Relaxed structures: CuPd(110) on PbF2(111) (fluorite structure)

The metal film is strained to fit the substrate, and the learned potential PET-MAD placed it. DFT then relaxed the substrate's upper half and the film's two nearest planes, with the rest of the film rigid.

The strained film alone (40 Cu and 40 Pd atoms), relaxed in r2SCAN+rVV10:
80
Lattice="-4.1653 7.2146 0 -10.4134 -10.8219 0 0 0 27.8059" pbc="T T F"
Pd -6.56 -5.499 15.775
Pd -11.649 -5.146 15.812
Pd -3.906 -3.282 15.839
Pd -5.5 1.353 15.8
Pd -10.405 -9.811 15.896
Pd -8.308 -7.653 15.914
Cu -10.819 -7.422 15.939
Cu -9.131 -5.353 15.879
Cu -6.486 -3.078 15.902
Pd -9.132 -2.919 15.856
Cu -11.782 -2.745 15.89
Pd -2.105 -1.136 15.895
Cu -4.696 -0.956 15.936
Pd -7.29 -0.785 15.892
Cu -9.881 -0.582 15.945
Cu -2.87 1.144 15.859
Cu -8.157 1.498 15.866
Pd -2.963 3.545 15.869
Cu -5.493 3.773 15.912
Cu -3.775 5.83 15.884
Cu -5.234 -4.444 17.802
Pd -7.805 -4.245 17.941
Cu -10.399 -4.072 17.86
Pd -12.981 -3.876 17.938
Pd -1.589 2.224 17.938
Cu -4.216 2.403 17.854
Pd -6.803 2.595 17.939
Cu -9.357 -8.755 17.986
Cu -7.25 -6.584 17.994
Cu -12.426 -6.226 18.008
Cu -3.031 -2.256 18.007
Pd -5.637 -2.087 18.039
Cu -8.249 -1.887 18.01
Pd -10.873 -1.722 18.018
Cu -1.003 -0.105 17.979
Pd -3.622 0.084 18.025
Cu -6.218 0.257 17.993
Pd -8.829 0.449 18.048
Pd -4.606 4.768 18.046
Pd -9.851 -6.404 18.054
Pd -10.38 -9.831 20.094
Pd -8.298 -7.667 20.094
Cu -10.901 -7.487 20.094
Pd -6.215 -5.503 20.094
Cu -8.818 -5.322 20.094
Pd -11.422 -5.142 20.094
Pd -4.132 -3.338 20.094
Cu -6.735 -3.158 20.094
Pd -9.339 -2.978 20.094
Cu -11.942 -2.797 20.094
Pd -2.049 -1.174 20.094
Cu -4.653 -0.994 20.094
Pd -7.256 -0.813 20.094
Cu -9.859 -0.633 20.094
Cu -2.57 1.171 20.094
Pd -5.173 1.351 20.094
Cu -7.777 1.532 20.094
Pd -3.091 3.516 20.094
Cu -5.694 3.696 20.094
Cu -3.611 5.86 20.094
Cu -9.339 -8.749 22.191
Cu -7.256 -6.585 22.191
Pd -9.859 -6.405 22.191
Cu -12.463 -6.224 22.191
Cu -5.173 -4.421 22.191
Pd -7.777 -4.24 22.191
Cu -10.38 -4.06 22.191
Pd -12.983 -3.879 22.191
Cu -3.091 -2.256 22.191
Pd -5.694 -2.076 22.191
Cu -8.297 -1.895 22.191
Pd -10.901 -1.715 22.191
Cu -1.008 -0.092 22.191
Pd -3.611 0.089 22.191
Cu -6.215 0.269 22.191
Pd -8.818 0.449 22.191
Pd -1.529 2.253 22.191
Cu -4.132 2.433 22.191
Pd -6.736 2.614 22.191
Pd -4.653 4.778 22.191

The substrate's slab alone (48 F and 24 Pb atoms), relaxed in r2SCAN+rVV10:
72
Lattice="-4.1653 7.2146 0 -10.4134 -10.8219 0 0 0 27.8059" pbc="T T F"
F -10.415 -8.418 5.5
F -12.498 -4.811 5.5
F -8.332 -4.811 5.5
F -10.415 -1.204 5.5
F -6.25 -1.204 5.5
F -2.084 -1.204 5.5
F -8.332 2.404 5.5
F -4.167 2.404 5.5
Pb -10.418 -6.015 6.155
Pb -6.252 -6.015 6.155
Pb -12.5 -2.408 6.155
Pb -8.335 -2.408 6.155
Pb -4.17 -2.408 6.155
Pb -6.252 1.2 6.155
Pb -2.087 1.2 6.155
Pb -4.17 4.807 6.155
F -8.332 -7.216 7.05
F -10.415 -3.608 7.05
F -6.249 -3.608 7.05
F -8.332 -0.001 7.05
F -4.167 -0.001 7.05
F -0.001 -0.001 7.05
F -6.249 3.606 7.05
F -2.084 3.606 7.05
F -10.415 -6.014 8.611
F -6.25 -6.014 8.611
F -12.498 -2.406 8.611
F -8.333 -2.406 8.611
F -4.167 -2.406 8.611
F -6.25 1.201 8.611
F -2.085 1.201 8.611
F -4.167 4.808 8.611
Pb -8.331 -7.215 9.525
Pb -10.413 -3.607 9.525
Pb -6.248 -3.607 9.525
Pb -8.331 0 9.525
Pb -4.165 0 9.525
Pb 0 0 9.525
Pb -6.248 3.607 9.525
Pb -2.083 3.607 9.525
F -10.415 -8.419 10.438
F -12.498 -4.811 10.438
F -8.333 -4.811 10.438
F -10.415 -1.204 10.438
F -6.25 -1.204 10.438
F -2.085 -1.204 10.438
F -8.333 2.403 10.438
F -4.167 2.403 10.438
F -8.333 -7.218 11.998
F -10.416 -3.61 11.998
F -6.251 -3.61 11.998
F -8.333 -0.003 11.998
F -4.168 -0.003 11.998
F -0.003 -0.003 11.998
F -6.251 3.604 11.998
F -2.085 3.604 11.998
Pb -10.417 -8.419 12.891
Pb -12.5 -4.812 12.891
Pb -8.335 -4.812 12.891
Pb -10.417 -1.204 12.891
Pb -6.252 -1.204 12.891
Pb -2.086 -1.204 12.891
Pb -8.335 2.403 12.891
Pb -4.169 2.403 12.891
F -10.417 -6.015 13.55
F -6.251 -6.015 13.55
F -12.499 -2.408 13.55
F -8.334 -2.408 13.55
F -4.169 -2.408 13.55
F -6.251 1.199 13.55
F -2.086 1.199 13.55
F -4.169 4.807 13.55

The strained film alone (40 Cu and 40 Pd atoms), relaxed in r2SCAN+rVV10:
80
Lattice="-4.1653 7.2146 0 -10.4134 -10.8219 0 0 0 27.8059" pbc="T T F"
Pd -10.291 -9.963 15.802
Pd -8.208 -7.798 15.802
Cu -10.811 -7.618 15.817
Pd -6.125 -5.634 15.802
Cu -8.729 -5.454 15.817
Pd -11.332 -5.273 15.802
Pd -4.043 -3.47 15.802
Cu -6.646 -3.289 15.817
Pd -9.249 -3.109 15.802
Cu -11.853 -2.929 15.817
Pd -1.96 -1.305 15.802
Cu -4.563 -1.125 15.817
Pd -7.167 -0.945 15.802
Cu -9.77 -0.764 15.817
Cu -2.48 1.04 15.817
Pd -5.084 1.22 15.802
Cu -7.687 1.4 15.817
Pd -3.001 3.384 15.802
Cu -5.605 3.565 15.817
Cu -3.522 5.729 15.817
Cu -9.249 -8.881 17.887
Cu -7.166 -6.716 17.887
Pd -9.769 -6.536 17.906
Cu -12.373 -6.356 17.887
Cu -5.083 -4.552 17.887
Pd -7.687 -4.371 17.906
Cu -10.29 -4.191 17.887
Pd -12.893 -4.011 17.906
Cu -3.001 -2.387 17.887
Pd -5.604 -2.207 17.906
Cu -8.207 -2.027 17.887
Pd -10.811 -1.846 17.906
Cu -0.918 -0.223 17.887
Pd -3.521 -0.043 17.906
Cu -6.125 0.138 17.887
Pd -8.728 0.318 17.906
Pd -1.439 2.122 17.906
Cu -4.042 2.302 17.887
Pd -6.646 2.482 17.906
Pd -4.563 4.647 17.906
Pd -10.289 -9.962 20.009
Pd -8.206 -7.798 20.009
Cu -10.81 -7.618 20.009
Pd -6.124 -5.634 20.009
Cu -8.727 -5.453 20.009
Pd -11.33 -5.273 20.009
Pd -4.041 -3.469 20.009
Cu -6.644 -3.289 20.009
Pd -9.248 -3.108 20.009
Cu -11.851 -2.928 20.009
Pd -1.958 -1.305 20.009
Cu -4.562 -1.124 20.009
Pd -7.165 -0.944 20.009
Cu -9.768 -0.764 20.009
Cu -2.479 1.04 20.009
Pd -5.082 1.22 20.009
Cu -7.686 1.401 20.009
Pd -3 3.385 20.009
Cu -5.603 3.565 20.009
Cu -3.52 5.729 20.009
Cu -9.248 -8.88 22.107
Cu -7.165 -6.716 22.107
Pd -9.768 -6.535 22.107
Cu -12.372 -6.355 22.107
Cu -5.082 -4.551 22.107
Pd -7.686 -4.371 22.107
Cu -10.289 -4.191 22.107
Pd -12.892 -4.01 22.107
Cu -3 -2.387 22.107
Pd -5.603 -2.207 22.107
Cu -8.206 -2.026 22.107
Pd -10.81 -1.846 22.107
Cu -0.917 -0.223 22.107
Pd -3.52 -0.042 22.107
Cu -6.124 0.138 22.107
Pd -8.727 0.318 22.107
Pd -1.438 2.122 22.107
Cu -4.041 2.303 22.107
Pd -6.644 2.483 22.107
Pd -4.562 4.647 22.107
